Relaxed point defects in Nb4N3 (I4/mmm)

Each is one defect in a periodic cell, named by the atoms that it adds and removes. Nearby atoms may have rearranged, and its site needn't be the most stable one. Unless it was free, the lattice is the bulk crystal's, which may come from another functional.

Tc in place of one Nb atom (N30Nb39Tc), relaxed in r2SCAN:
70
Lattice="-4.3971 0 8.6096 -8.7942 4.3971 0 -6.5956 -6.5956 -4.3048" pbc="T T T"
Nb -10.976 -4.393 -4.29
Nb -8.783 -4.388 -2.241
Nb -6.594 -2.23 -2.173
Nb -13.186 0.002 -2.244
N -10.985 -4.401 -2.131
N -6.587 -4.402 -2.077
Nb -15.385 -2.184 -2.149
N -13.186 -2.193 -2.134
Nb -10.986 -2.196 -2.087
N -8.788 -2.196 -2.137
N -10.993 0.006 -2.147
Nb -10.993 -4.394 0.007
N -8.781 -4.395 -0.025
Nb -17.583 -2.194 0.014
Nb -13.189 -2.196 0.014
Nb -8.792 -2.2 0.013
Nb -4.393 -2.198 0.004
N -13.19 0.004 -0.017
Nb -10.987 -0.006 0.014
N -8.786 0.009 -0.015
Nb -6.585 0.004 0.007
N -4.385 0.002 -0.016
Nb -2.179 0.011 0.01
Nb -8.785 2.187 0.005
Nb -6.591 -4.397 0.067
Nb -10.991 -2.21 2.026
Nb -10.991 2.21 2.048
Nb -6.598 2.204 2.046
Nb -15.388 -2.207 2.056
Nb -6.591 -2.185 2.055
Nb -13.15 -4.387 2.21
Nb -8.843 -4.393 2.194
N -17.586 -2.194 2.177
N -13.188 -2.197 2.174
N -8.792 -2.195 2.174
N -4.393 -2.203 2.162
N -15.4 0.003 2.179
Nb -13.176 -0.004 2.213
N -10.985 0.001 2.169
Nb -8.787 0.002 2.222
N -6.588 0.009 2.168
Nb -4.39 -0.008 2.221
N -2.191 0.012 2.167
N -8.792 2.209 2.164
N -10.993 -4.4 2.269
N -10.989 -6.56 4.267
Nb -17.606 -2.187 4.323
N -15.388 -2.197 4.292
Nb -13.171 -2.206 4.318
N -10.992 -2.221 4.253
Nb -8.809 -2.205 4.321
N -6.602 -2.199 4.292
Nb -15.407 -0.001 4.301
Nb -10.985 0.019 4.313
Nb -6.593 0.004 4.321
Nb -13.191 2.21 4.317
N -10.991 2.195 4.29
Nb -8.788 2.201 4.321
N -6.596 2.201 4.285
Tc -10.993 -4.384 4.413
Nb -4.394 0.005 6.337
Nb -13.19 -0.004 6.357
Nb -8.792 -0.003 6.351
N -8.795 -2.2 6.471
Nb -6.595 -2.189 6.525
N -10.989 -0.015 6.467
N -6.591 0.01 6.477
N -13.191 2.197 6.47
Nb -10.99 2.205 6.526
N -8.778 2.194 6.477

Tc in place of one N atom (N29Nb40Tc), relaxed in r2SCAN:
70
Lattice="-4.3971 0 8.6096 -8.7942 4.3971 0 -6.5956 -6.5956 -4.3048" pbc="T T T"
Nb -13.245 -0.058 -2.299
Nb -15.366 -2.183 -2.199
N -10.984 -4.43 -2.132
Nb -8.819 -4.394 -2.094
N -8.783 -2.182 -2.088
N -11.02 -0.014 -2.136
N -6.625 -4.363 -2.02
N -13.153 -2.248 -2.045
Nb -10.94 -2.213 -2.016
Nb -6.602 -2.135 -2.036
Nb -11.007 -4.395 0.016
Nb -4.402 -2.211 -0.01
N -13.196 -0.004 -0.045
Nb -11.004 -0.008 -0.002
N -8.786 0.003 -0.002
Nb -6.586 0.02 -0.016
N -4.389 -0.026 0.007
Nb -2.206 -0.023 -0.023
Nb -4.308 2.12 0.014
Nb -8.808 2.186 -0.035
N -8.796 -4.4 0.099
Nb -6.607 -4.42 0.077
Nb -13.2 -2.195 0.054
Nb -8.821 -2.203 0.059
Nb -10.97 2.225 2.021
Nb -15.399 -2.206 2.089
Nb -10.994 -2.188 2.054
Nb -6.612 -2.21 2.067
N -4.394 -2.223 2.098
N -6.601 -0.032 2.093
N -8.783 2.225 2.148
Nb -13.149 -4.387 2.209
N -13.192 -2.203 2.211
N -8.805 -2.201 2.192
N -15.402 -0.01 2.211
Nb -13.197 -0.019 2.189
N -11.004 0.02 2.155
Nb -8.813 0.013 2.202
N -2.171 0.017 2.158
Nb -6.587 2.137 2.151
N -10.994 -4.444 2.256
Nb -8.814 -4.419 2.3
N -17.658 -2.203 2.256
Nb -4.387 -0.024 2.252
Tc -10.514 -6.095 3.771
Nb -6.71 -0.006 4.21
Nb -13.197 2.111 4.198
N -10.993 2.231 4.248
N -15.223 -2.223 4.324
Nb -8.804 -2.202 4.325
N -6.626 -2.237 4.28
Nb -13.189 -2.115 4.345
N -10.968 -2.001 4.285
Nb -15.394 -0.006 4.338
Nb -10.984 0.066 4.303
Nb -8.796 2.191 4.332
N -6.622 2.203 4.328
Nb -10.986 4.379 4.324
Nb -11.238 -4.046 4.546
Nb -17.258 -2.493 4.51
Nb -4.616 -0.22 5.978
Nb -13.197 0.006 6.393
N -10.999 0.04 6.45
Nb -8.799 -0.014 6.371
N -6.673 0.01 6.4
N -13.181 2.13 6.389
N -8.802 -2.232 6.465
Nb -6.601 -2.197 6.531
Nb -10.978 2.226 6.5
N -8.77 2.185 6.481
